Relaxed structures: LuPt on amorphous Al2O3

The learned potential PET-MAD made the oxide and the electrode by melting and quenching. DFT then relaxed the atoms toward forces of 0.1 eV/Å.

A periodic stack of oxide and electrode (Al58Lu27O87Pt27), relaxed in r2SCAN:
199
Lattice="10.5 0 0 0 10.5 0 0 0 25.9439" pbc="T T T"
O 10.189 10.287 0.025
O 7.697 8.518 0.092
Al 10.002 3.483 0.515
O 2.038 6.092 0.589
O 7.026 5.788 0.685
Al 0.387 6.493 0.737
O 4.376 1.805 1.192
O 1.319 3.372 1.17
O 4.218 4.715 1.218
O 9.22 2.032 1.329
O 6.833 0.318 1.419
O 6.633 3.287 1.376
O 9.969 5.1 1.408
O 2.61 9.702 1.402
Al 5.043 0.01 1.456
Al 10.084 0.481 1.678
Al 7.529 1.856 1.818
Al 7.416 9.111 1.771
O 5.64 8.734 1.916
Al 4.961 3.267 1.995
Al 2.939 5.671 2.007
O 0.399 7.8 1.992
O 1.003 1.153 2.405
Al 7.112 5.979 2.436
Al 1.967 8.464 2.462
O 9.077 9.719 2.468
O 3.251 7.31 2.722
O 7.932 7.544 2.66
Al 2.605 0.497 2.93
Al 1.481 3.003 2.892
Al 9.695 4.85 3.148
O 4.391 0.142 3.169
Al 4.91 7.779 3.2
Al 9.547 7.996 3.241
O 7.973 4.671 3.278
O 5.625 6.167 3.35
O 2.229 4.817 3.413
O 7.467 1.871 3.553
O 2.79 2.143 3.692
O 10.449 3.393 3.739
O 5.425 3.532 3.678
O 1.741 9.597 3.821
O 10.003 6.319 3.941
Al 7.196 3.506 4.402
O 5.164 8.678 4.723
Al 5.006 4.902 4.756
Al 5.018 10.465 4.842
O 9.792 0.716 4.941
Al 8.036 1.076 5.018
O 9.943 8.468 4.963
Al 0.488 9.879 5.071
Al 2.474 5.315 5.213
Al 10.204 2.477 5.285
O 3.981 6.301 5.282
Al 2.923 2.302 5.494
O 8.461 2.768 5.591
O 3.607 3.942 5.611
O 6.528 0.485 5.689
O 3.632 0.646 5.723
O 6.512 4.638 5.652
Al 10.176 6.771 5.65
O 1.263 2.549 5.953
O 1.331 6.342 6.047
Al 4.779 7.644 6.111
O 9.007 5.876 6.607
O 1.221 10.065 6.605
Al 7.26 5.548 7.023
O 6.13 6.991 6.993
O 3.578 8.524 6.994
Al 2.937 10.209 7.231
Lu 6.714 1.016 8.079
Lu 2.316 7.209 8.258
Lu 10.356 10.333 8.293
Pt 1.916 4.122 8.362
Lu 9.829 5.128 8.578
Pt 3.945 1.392 8.751
Lu 4.7 3.985 8.803
Lu 6.131 7.3 9.184
Pt 7.956 9.264 9.162
Pt 9.078 2.126 9.417
Pt 7.261 4.752 9.438
Pt 10.399 7.781 9.39
Pt 2.159 9.92 9.673
Lu 1.304 2.045 10.288
Pt 6.401 2.36 10.557
Lu 4.782 10.185 10.706
Lu 2.28 5.182 10.787
Pt 3.896 7.394 10.754
Pt 3.826 2.91 11.254
Lu 8.652 6.875 11.261
Lu 8.182 0.206 11.425
Lu 1.413 8.277 11.766
Lu 8.713 3.483 11.992
Pt 6.427 8.391 12.072
Lu 5.465 5.474 12.306
Pt 2.635 0.375 12.492
Pt 0.2 5.333 12.495
Pt 10.472 1.482 12.832
Pt 9.623 8.769 13.046
Lu 5.54 1.86 13.243
Pt 2.868 6.266 13.321
Lu 2.229 3.118 13.52
Lu 4.163 8.847 13.892
Pt 7.972 1.475 14.223
Pt 7.279 4.216 14.168
Lu 9.36 6.323 14.619
Lu 7.585 9.297 14.652
Pt 6.523 6.769 14.751
Lu 0.85 10.245 14.827
Pt 3.625 1.001 15.095
Pt 1.383 5.024 15.331
Pt 1.802 7.792 15.498
Lu 9.927 2.763 15.68
Pt 5.166 3.476 15.765
Lu 4.035 6.067 15.789
Lu 6.145 0.988 16.518
Pt 5.579 8.691 16.507
Pt 9.077 0.107 16.594
Lu 2.724 3.046 16.905
Lu 7.062 5.167 17.006
Pt 9.811 5.081 17.139
Lu 3.087 9.661 17.231
Pt 0.912 0.95 17.465
Lu 0.031 7.851 17.645
O 2.453 3.848 18.868
O 3.54 8.698 19.116
O 6.968 5.095 19.185
Al 5.298 9.27 19.171
Al 8.766 4.409 19.354
O 1.18 6.788 19.417
O 6.916 10.228 19.448
Al 1.478 2.434 19.467
Al 2.332 5.408 19.646
O 9.362 8.161 19.556
O 6.247 7.746 19.691
O 8.178 2.684 19.841
O 0.052 3.514 19.947
Al 7.754 8.71 19.933
Al 5.786 6.045 20.053
O 4.027 5.758 20.171
O 0.48 1.052 20.274
Al 7.158 1.298 20.303
Al 10.323 7.055 20.556
Al 9.628 2.065 20.745
O 9.415 5.546 20.743
Al 3.326 8.593 20.851
O 5.727 1.72 21.124
O 2.686 1.934 21.055
O 4.74 9.665 21.061
O 8.555 0.712 21.328
O 1.821 5.013 21.379
Al 1.577 0.65 21.535
O 1.907 9.414 21.457
Al 0.131 4.465 21.606
O 7.745 8.618 21.73
Al 4.245 2.249 21.82
O 6.216 5.977 21.861
Al 3.4 5.494 22.067
O 3.393 7.338 22.078
O 4.515 3.964 22.22
O 10.164 2.865 22.253
O 0.133 7.491 22.312
Al 6.675 7.525 22.604
Al 8.399 10.058 22.621
Al 5.254 10.198 22.666
Al 6.127 4.445 22.833
O 7.516 3.351 22.949
Al 1.031 8.962 22.984
O 0.834 0.298 23.107
O 6.857 0.146 23.267
O 4.314 1.133 23.294
O 9.982 5.064 23.297
O 5.356 8.478 23.335
Al 9.553 6.714 23.615
Al 9.325 3.411 23.729
O 9.505 9.188 23.691
Al 7.27 1.771 23.785
O 3.313 5.764 23.861
O 7.715 6.924 23.93
Al 3.821 7.534 23.894
O 8.96 1.446 24.084
O 2.397 8.74 24.309
Al 0.139 0.995 24.586
O 5.836 4.79 24.56
O 0.347 2.854 24.912
O 3.536 3.271 25.042
Al 4.568 1.708 25.135
O 6.24 2.285 25.058
O 1.933 0.995 25.346
Al 4.162 5.112 25.275
O 10.111 7.25 25.28
O 8.628 3.881 25.36
O 4.844 7.002 25.372
Al 9.298 8.863 25.391
Al 6.643 7.092 25.479
Al 2.004 2.731 25.635
Al 2.78 9.97 25.591
O 4.491 10.402 25.63
Al 6.938 4.075 25.766

A periodic stack of oxide and electrode (Al58Lu27O87Pt27), relaxed in r2SCAN:
199
Lattice="10.5 0 0 0 10.5 0 0 0 26.9494" pbc="T T T"
O 6.346 3.587 0.217
O 3.711 4.428 0.347
O 9.102 4.813 0.31
Al 2.972 6.128 0.313
O 4.22 1.486 0.484
Al 5.978 1.898 0.545
O 6.405 6.054 0.497
Al 3.066 2.809 0.737
Al 3.732 10.229 0.731
O 1.943 10.017 0.789
O 1.309 6.131 1.035
Al 1.277 8.197 1.035
Al 7.451 4.74 1.073
O 9.976 8.361 1.094
Al 5.881 7.731 1.16
Al 10.291 5.448 1.491
O 4.165 6.979 1.497
O 10.443 1.246 1.607
O 5.115 9.612 1.689
O 6.358 1.609 2.253
O 8.151 9.968 2.327
O 2.599 2.668 2.451
O 9.21 6.422 2.494
Al 0.796 2.454 2.567
O 0.375 4.183 2.595
O 6.851 7.752 2.622
O 2.002 8.035 2.731
Al 6.448 10.313 2.677
O 7.547 4.283 2.778
Al 8.798 8.277 2.774
Al 9.499 0.506 3.082
Al 3.412 6.947 3.124
O 2.88 5.29 3.5
Al 6.895 2.791 3.6
O 10.127 9.327 3.592
Al 3.316 3.595 3.87
Al 8.263 5.739 3.863
O 8.22 1.545 4.037
O 0.272 1.592 4.01
Al 0.977 5.052 4.148
Al 0.966 8.379 4.122
O 4.969 3.006 4.278
O 6.146 9.698 4.292
Al 6.346 7.812 4.408
O 8.368 7.575 4.542
O 4.299 7.687 4.499
O 6.535 5.964 4.63
O 9.682 4.981 4.755
O 1.073 6.721 4.871
O 1.787 3.599 4.96
O 7.22 3.391 5.439
O 1.716 9.149 5.484
Al 0.738 2.256 5.555
Al 8.293 1.713 5.83
Al 3.341 8.463 5.829
Al 5.978 10.017 6.021
Al 5.455 2.673 6.061
Al 6.67 5.034 6.094
O 6.549 1.175 6.278
O 1.534 1.016 6.44
Al 8.403 7.661 6.359
O 6.774 8.435 6.364
O 4.219 9.898 6.365
O 9.765 2.928 6.487
Al 9.553 4.73 6.495
O 9.369 0.462 6.598
Al 1.008 7.039 6.692
O 10.089 8.201 6.721
O 3.919 2.206 6.799
O 8.133 5.827 6.763
Al 0.42 9.954 6.816
O 5.346 4.316 6.925
O 2.725 7.402 7.136
Al 3.141 0.675 7.284
O 0.342 5.54 7.386
Lu 3.608 3.844 8.207
Lu 9.942 1.644 8.611
Pt 1.483 10.433 9.112
Lu 3.263 8.307 9.193
Pt 4.351 0.483 9.469
Lu 0.046 5.313 9.634
Pt 8.156 7.093 9.937
Lu 6.577 9.425 9.95
Pt 1.593 3.066 10.127
Pt 6.761 1.709 10.326
Lu 6.601 4.734 10.491
Lu 10.436 8.582 10.49
Pt 4.377 3.014 10.573
Pt 9.012 3.178 10.568
Pt 5.2 7.269 10.945
Lu 2.999 5.452 11.537
Lu 2.713 0.474 11.649
Pt 2.282 8.156 11.872
Lu 8.736 0.718 12.104
Pt 0.144 6.336 12.397
Pt 6.217 10.036 12.646
Lu 0.328 3.406 12.743
Lu 7.751 7.496 12.665
Pt 3.092 2.973 12.976
Pt 5.415 5.462 13.044
Lu 5.902 2.565 13.064
Pt 8.264 4.63 13.122
Lu 4.368 8.132 13.751
Lu 0.518 8.863 13.993
Pt 10.206 0.943 14.409
Lu 3.117 1.281 15.116
Lu 3.523 4.807 15.121
Lu 0.002 5.794 15.283
Lu 7.359 10.321 15.257
Pt 1.064 3.228 15.441
Lu 6.873 5.581 15.357
Lu 8.644 2.924 15.486
Pt 8.679 7.863 15.527
Pt 5.718 2.506 15.806
Pt 2.231 7.575 15.823
Pt 4.82 7.266 16.527
Pt 9.428 0.871 17.328
Pt 3.219 3.173 17.326
Pt 1.753 0.684 17.366
Lu 0.307 8.795 17.545
Pt 5.398 4.737 17.604
Pt 8.114 4.754 17.845
Lu 4.141 9.685 17.828
Pt 6.963 10.168 17.914
Lu 7.242 7.45 17.953
Lu 0.369 3.324 18.147
Lu 2.778 5.889 18.243
Pt 10.322 6.124 18.185
Lu 6.645 2.345 18.497
Al 10.211 0.765 19.648
O 3.612 8.661 19.702
O 6.706 7.408 20.042
O 0.532 9.559 19.987
O 0.275 2.439 20.114
Al 6.252 4.995 20.116
O 2.179 5.276 20.196
O 6.081 3.188 20.411
Al 5.006 7.78 20.526
Al 0.627 6.23 20.555
O 4.705 5.943 20.653
Al 2.143 9.178 20.662
O 9.647 7.288 21.009
O 9.224 0.336 21.057
Al 7.908 7.098 21.319
O 1.751 7.572 21.342
Al 3.411 4.826 21.4
Al 9.68 9.124 21.409
O 6.886 0.825 21.726
Al 0.661 3.136 21.67
O 5.223 8.988 21.798
O 2.41 3.303 21.879
O 7.22 5.559 21.857
Al 5.958 2.321 21.988
O 0.209 4.902 21.996
O 2.485 10.249 22.074
O 8.004 8.633 22.168
Al 8.552 1.387 22.432
O 4.732 3.842 22.526
Al 6.815 9.823 22.66
O 4.576 1.282 22.754
O 10.373 1.898 22.756
O 7.485 2.94 22.858
O 3.224 5.846 22.94
O 0.117 9.435 22.878
Al 4.15 9.957 22.872
Al 2.261 7.3 22.965
Al 3.43 2.546 23.113
Al 1.033 0.439 23.343
Al 7.333 4.612 23.377
Al 10.492 5.472 23.653
O 3.249 8.496 23.809
O 8.183 0.336 23.861
O 0.798 7.03 23.923
O 2.115 1.688 23.998
Al 4.337 4.954 23.975
O 5.699 9.711 24.066
O 8.828 5.113 24.239
Al 0.048 8.673 24.468
O 5.999 4.88 24.646
O 3.386 3.638 24.682
O 0.598 4.319 24.957
Al 1.786 3.006 25.113
O 0.854 10.205 25.117
O 9.253 8.034 25.342
Al 8.326 1.007 25.467
Al 3.548 8.034 25.451
Al 9.419 4.142 25.633
O 8.982 2.543 25.651
O 4.141 6.296 25.667
Al 6.022 9.759 25.763
O 6.663 0.853 26.245
O 4.355 9.372 26.241
Al 5.379 5.003 26.41
O 2.258 7.709 26.547
O 9.29 0.029 26.575
O 1.633 2.274 26.726
O 6.955 8.653 26.829
Al 8.8 8.833 26.776
Al 0.571 0.524 26.911

A periodic stack of oxide and electrode (Al58Lu27O87Pt27), relaxed in r2SCAN:
199
Lattice="10.5 0 0 0 10.5 0 0 0 26.7296" pbc="T T T"
O 3.674 4.817 0.027
O 9.991 6.951 0.038
Al 5.688 8.106 0.104
O 6.538 3.618 0.24
O 5.534 9.807 0.209
O 0.159 1.207 0.477
Al 4.851 3.568 0.462
Al 0.313 2.983 0.72
O 4.17 7.398 0.729
O 7.371 7.761 0.664
Al 2.132 4.838 0.944
Al 5.475 0.802 0.993
O 0.246 9.089 1.141
Al 7.647 3.063 1.436
O 7.165 1.281 1.62
O 1.909 3.184 1.605
O 9.396 3.423 1.681
O 1.429 6.174 1.847
Al 0.043 7.368 1.794
Al 0.51 0.126 1.91
O 4.525 3.577 2.241
O 4.468 0.984 2.459
O 5.891 6.402 2.471
O 9.029 6.39 2.52
Al 4.248 7.143 2.467
Al 7.468 7.276 2.45
O 2.052 0.58 2.589
Al 3.119 2.3 2.61
O 7.334 4.105 2.828
Al 7.936 0.223 2.856
Al 5.686 4.696 3.04
O 9.722 0.337 3.082
O 7.412 9.01 3.088
Al 3.472 10.212 3.184
Al 9.126 4.666 3.256
O 3.406 5.909 3.435
O 4.074 8.62 3.353
Al 1.56 6.118 3.722
O 0.574 7.676 3.673
O 0.443 4.603 3.811
O 7.749 0.939 4.439
O 2.612 2.631 4.366
O 5.499 4.961 4.741
O 7.365 6.983 4.786
O 3.63 0.039 4.908
Al 9.702 0.485 4.931
Al 7.398 8.701 4.911
Al 0.988 3.325 4.956
O 8.557 4.426 5.043
Al 0.055 8.397 5.237
O 10.142 2.189 5.308
Al 3.897 5.727 5.29
O 9 9.303 5.309
Al 7.089 5.391 5.488
O 2.104 6.173 5.453
Al 3.513 1.648 5.588
O 0.814 10.026 5.597
Al 4.39 9.085 5.667
O 6.12 9.708 5.706
Al 6.682 0.975 5.824
O 4.458 7.333 5.919
O 5.222 2.033 5.962
Al 8.9 3.197 6.394
O 1.119 4.055 6.538
O 10.367 7.176 6.49
O 3.869 4.528 6.72
O 7.892 1.721 6.889
O 6.771 4.371 6.915
Al 1.042 5.85 6.871
O 2.566 1.499 7.051
Al 5.244 3.465 7.169
Al 1.74 10.351 7.177
O 3.458 9.394 7.267
Lu 3.869 7.246 8.03
Lu 2.434 3.499 8.289
Lu 9.429 7.554 8.438
Pt 9.879 4.146 8.531
Pt 6.595 7.192 8.934
Lu 8.417 1.535 9.029
Lu 7.266 4.681 8.964
Pt 0.115 10.116 9.033
Lu 4.323 0.289 9.069
Pt 1.548 5.978 9.295
Pt 7.11 9.731 9.529
Pt 5.132 2.881 9.56
Pt 4.769 8.391 10.515
Lu 1.895 8.488 10.552
Lu 3.989 5.711 11.054
Pt 9.897 6.854 11.118
Lu 1.014 1.214 11.233
Pt 1.762 3.9 11.291
Lu 9.539 4.182 11.34
Lu 9.149 9.53 11.509
Pt 6.779 3.396 11.667
Lu 7.142 6.924 11.722
Pt 3.512 0.032 11.809
Lu 6.302 0.464 11.863
Pt 8.883 1.737 12.432
Lu 3.917 2.652 12.487
Pt 1.781 6.496 12.542
Pt 1.021 9.434 13.066
Pt 5.636 5.174 13.298
Lu 4.466 8.275 13.585
Pt 7.256 8.915 13.716
Pt 8.437 4.502 13.996
Lu 9.789 7.139 13.964
Lu 0.712 3.18 14.095
Pt 4.968 0.42 14.414
Lu 9.396 0.157 14.651
Lu 3.283 5.417 14.754
Pt 1.923 7.821 15.034
Pt 3.418 2.651 15.247
Lu 6.393 2.652 15.232
Lu 2.375 0.058 15.372
Lu 6.707 6.384 15.584
Pt 0.284 5.179 15.901
Pt 8.395 8.553 16.245
Pt 0.408 1.784 16.434
Pt 4.311 7.604 16.422
Pt 8.116 1.143 16.829
Pt 4.912 4.536 16.849
Lu 5.942 9.794 16.962
Lu 0.491 7.463 17.328
Lu 8.966 3.715 17.487
Lu 2.172 3.809 17.455
Pt 8.492 6.393 17.837
Lu 5.668 6.016 19.009
O 5.34 9.956 19.288
O 1.162 7.535 19.444
O 8.834 2.915 19.597
O 2.015 4.749 19.579
O 3.925 7.265 19.568
O 5.938 2.382 20.036
Al 2.442 6.407 20.009
O 0.831 2.053 20.128
Al 4.096 8.967 20.093
O 2.496 9.892 20.07
Al 6.189 0.629 20.314
Al 8.623 6.451 20.282
O 10.195 10.186 20.332
Al 7.382 3.394 20.399
Al 0.977 8.988 20.4
Al 9.61 1.526 20.47
O 7.295 5.2 20.498
O 7.92 0.56 20.592
O 3.183 2.353 20.611
Al 1.719 3.472 20.719
Al 2.104 0.951 20.779
O 8.052 8.024 20.76
O 4.937 4.81 20.919
Al 4.674 3.116 21.061
Al 8.673 9.547 21.131
O 9.723 5.998 21.671
O 2.314 6.463 21.812
O 4.186 8.66 21.818
O 5.481 0.483 21.952
Al 6.404 5.219 22.138
O 0.706 8.505 22.087
O 9.742 2.094 22.228
O 7.077 3.258 22.179
O 1.532 0.616 22.429
Al 0.628 6.75 22.42
O 1.666 3.578 22.489
O 5.447 6.617 22.73
Al 3.727 7.052 22.825
O 4.566 3.027 22.911
O 9.027 9.797 22.862
Al 4.806 9.604 23.201
Al 0.304 9.924 23.223
Al 5.665 1.642 23.293
Al 0.858 2.083 23.343
Al 8.409 2.663 23.262
Al 8.857 5.623 23.536
Al 3.08 3.815 23.631
O 6.455 9.04 23.831
O 7.333 1.34 23.969
O 0.153 6.162 24.005
Al 6.574 7.182 23.992
O 9.067 3.972 24.145
O 3.456 5.496 24.096
O 3.565 8.385 24.122
O 4.534 0.585 24.234
Al 7.88 10.108 24.181
O 0.02 0.937 24.436
O 2.39 2.462 24.607
O 8.221 7.06 24.657
O 0.653 9.013 24.729
Al 2.28 8.698 25.307
Al 3.34 1.154 25.419
O 5.513 6.982 25.434
Al 0.581 6.093 25.692
O 8.792 9.667 25.688
Al 3.849 6.321 25.759
O 2.14 6.985 25.871
Al 0.097 10.384 25.892
O 2.351 10.328 26.004
Al 8.657 7.908 26.154
O 0.822 4.476 26.48
O 4.405 1.914 26.685

A periodic stack of oxide and electrode (Al58Lu27O87Pt27), relaxed in r2SCAN:
199
Lattice="10.5 0 0 0 10.5 0 0 0 26.6051" pbc="T T T"
O 7.564 10.19 0.089
O 4.31 3.349 0.26
Al 9.092 5.772 0.379
O 5.41 8.071 0.355
O 4.677 0.447 0.472
Al 3.507 1.818 0.518
O 8.482 4.066 0.607
Al 1.864 6.29 0.571
O 9.657 1.358 0.729
Al 3.941 9.161 0.674
Al 9.427 10.12 0.672
Al 5.928 3.845 0.787
O 7.933 6.87 0.902
Al 6.361 0.604 0.966
O 0.832 9.965 0.975
O 6.783 2.319 1.094
O 0.174 5.77 1.164
O 2.759 7.697 1.238
Al 0.958 1.347 1.466
Al 8.784 2.61 1.619
Al 6.41 7.09 1.594
O 5.554 5.396 1.699
O 2.77 1.872 2.123
O 0.228 3.02 2.176
O 2.36 5.22 2.17
O 9.088 9.458 2.237
Al 0.695 4.694 2.538
O 3.8 9.553 2.463
O 6.479 10.481 2.643
Al 4.031 5.346 2.726
Al 2.92 8.102 2.917
O 0.538 0.759 3.224
O 6.753 7.874 3.224
O 8.306 2.338 3.255
Al 0.072 9.558 3.273
O 4.153 6.941 3.45
Al 7.8 9.446 3.487
Al 3.45 2.475 3.636
Al 4.941 10.213 3.625
O 4.353 4.039 3.843
O 1.399 8.359 3.779
O 4.873 1.439 3.954
Al 0.221 2.4 4.013
Al 6.821 1.77 4.054
O 10.421 4.502 4.137
O 1.983 2.927 4.541
Al 5.515 7.487 4.517
O 9.332 9.1 4.526
O 7.512 0.3 4.854
O 4.97 9.072 4.904
O 6.532 3.058 5.236
O 2.215 6 5.365
O 5.831 6.03 5.447
Al 1.376 7.504 5.423
Al 5.233 4.298 5.528
O 10.085 1.843 5.554
Al 2.177 4.294 5.749
Al 9.977 5.142 5.735
O 10.232 6.888 5.701
Al 8.799 0.682 6.003
Al 9.192 8.248 6.042
O 8.399 4.902 6.426
O 3.731 3.967 6.491
O 7.675 7.703 6.619
O 1.6 8.747 6.649
Al 7.491 3.388 6.724
O 0.646 4.141 6.788
O 9.394 9.784 7.007
Al 6.888 6.12 7.055
O 8.341 1.94 7.193
O 6.143 4.371 7.282
Al 10.34 2.404 7.383
O 1.035 1.07 7.614
Al 0.582 9.816 7.929
Lu 2.834 7.924 8.33
Lu 4.416 4.571 8.542
Lu 7.783 8.738 8.646
Lu 2.937 1.329 8.701
Pt 5.455 7.134 9.068
Lu 0.673 4.87 9.194
Pt 10.496 7.561 9.214
Pt 5.472 10.171 9.214
Pt 9.22 3.039 9.686
Pt 5.238 2.363 10.008
Pt 8.07 6.308 9.967
Pt 2.029 9.845 10.13
Pt 2.938 6.134 10.485
Pt 9.757 9.89 10.52
Pt 2.732 3.342 10.607
Lu 7.52 0.981 10.814
Lu 4.473 8.9 11.323
Lu 0.454 1.93 11.472
Lu 5.545 5.666 11.467
Lu 1.11 7.733 11.701
Lu 8.717 4.581 11.944
Lu 8.369 8.01 12.214
Lu 4.422 1.937 12.719
Pt 2.138 10.48 12.867
Lu 2.183 4.634 13.059
Pt 6.414 10.324 13.104
Pt 9.475 10.47 13.213
Pt 3.183 7.131 13.442
Pt 6.142 4.164 13.614
Pt 6.078 7.441 13.624
Pt 10.384 6.407 13.772
Pt 10.215 3.565 13.922
Lu 7.771 2.039 14.323
Lu 4.099 9.452 14.569
Lu 0.749 8.938 14.867
Lu 1.546 1.848 15.076
Pt 3.694 3.564 15.218
Lu 8.096 5.483 15.167
Lu 7.648 9.18 15.413
Lu 4.753 6.066 15.67
Pt 9.622 0.633 15.978
Pt 5.679 0.657 16.115
Pt 6.289 3.443 16.424
Lu 1.378 5.311 16.497
Pt 9.655 7.324 16.479
Pt 2.788 7.812 16.527
Pt 2.787 0.094 16.752
Pt 9.384 3.493 16.785
Pt 6.88 7.26 17.219
Lu 4.028 2.451 17.743
Lu 7.736 1.391 17.791
Lu 4.874 9.192 17.94
Lu 0.52 0.162 18.329
Lu 7.39 4.823 18.501
O 1.339 5.33 18.795
Al 10.274 4.448 18.854
Al 8.97 7.449 18.864
O 10.188 8.843 19.412
O 9.165 5.756 19.462
O 3.521 3.65 19.561
O 8.928 0.747 19.682
O 1.82 1.06 19.821
O 0.203 3.137 20.076
O 6.101 5.528 20.303
Al 1.924 5.697 20.4
O 8.006 8.072 20.358
Al 9.194 2.324 20.504
Al 2.107 2.729 20.464
O 7.816 3.436 20.46
Al 3.292 0.243 20.62
Al 4.444 4.725 20.656
O 2.443 8.953 20.673
Al 8.722 9.713 20.709
Al 0.758 8.554 20.791
O 3.533 6.302 20.898
Al 6.744 7.072 21.074
O 0.809 6.832 21.229
O 2 4.242 21.518
O 3.236 1.892 21.648
Al 6.89 4.419 21.568
Al 3.665 8.058 21.716
O 5.503 8.107 21.7
O 10.191 9.534 21.847
O 7.402 10.267 21.796
O 5.292 3.749 21.935
O 9.185 1.892 22.219
O 4.029 9.981 22.188
O 7.351 5.967 22.45
Al 5.79 9.851 22.468
O 9.748 4.792 22.835
Al 0.27 6.194 22.781
Al 4.429 2.218 22.958
Al 7.77 1.114 23.087
O 5.975 1.267 23.13
Al 9.763 3.137 23.349
Al 2.134 4.015 23.269
O 2.937 8.075 23.403
O 9.767 7.515 23.479
O 1.705 5.67 23.634
Al 10.048 9.383 23.614
O 0.956 2.741 23.841
Al 8.329 6.502 23.864
O 3.702 3.629 23.993
O 8.532 10.271 24.035
Al 3.583 9.733 24.051
O 3.373 1.036 24.162
O 5.351 9.265 24.237
O 8.329 2.728 24.352
O 0.928 10.205 24.444
Al 1.724 1.325 24.69
O 4.558 6.388 24.721
Al 2.689 6.746 24.662
O 7.314 7.694 24.751
Al 5.575 7.741 25.141
O 8.781 5.46 25.217
Al 8.014 9.209 25.343
Al 4.309 4.61 25.402
Al 7.876 3.951 25.494
O 6.186 4.37 25.684
O 1.345 7.364 25.734
O 3.015 9.352 25.773
O 9.699 8.988 25.879
O 2.804 5.374 26.005
Al 1.17 9.106 26.011
O 1.876 1.672 26.414
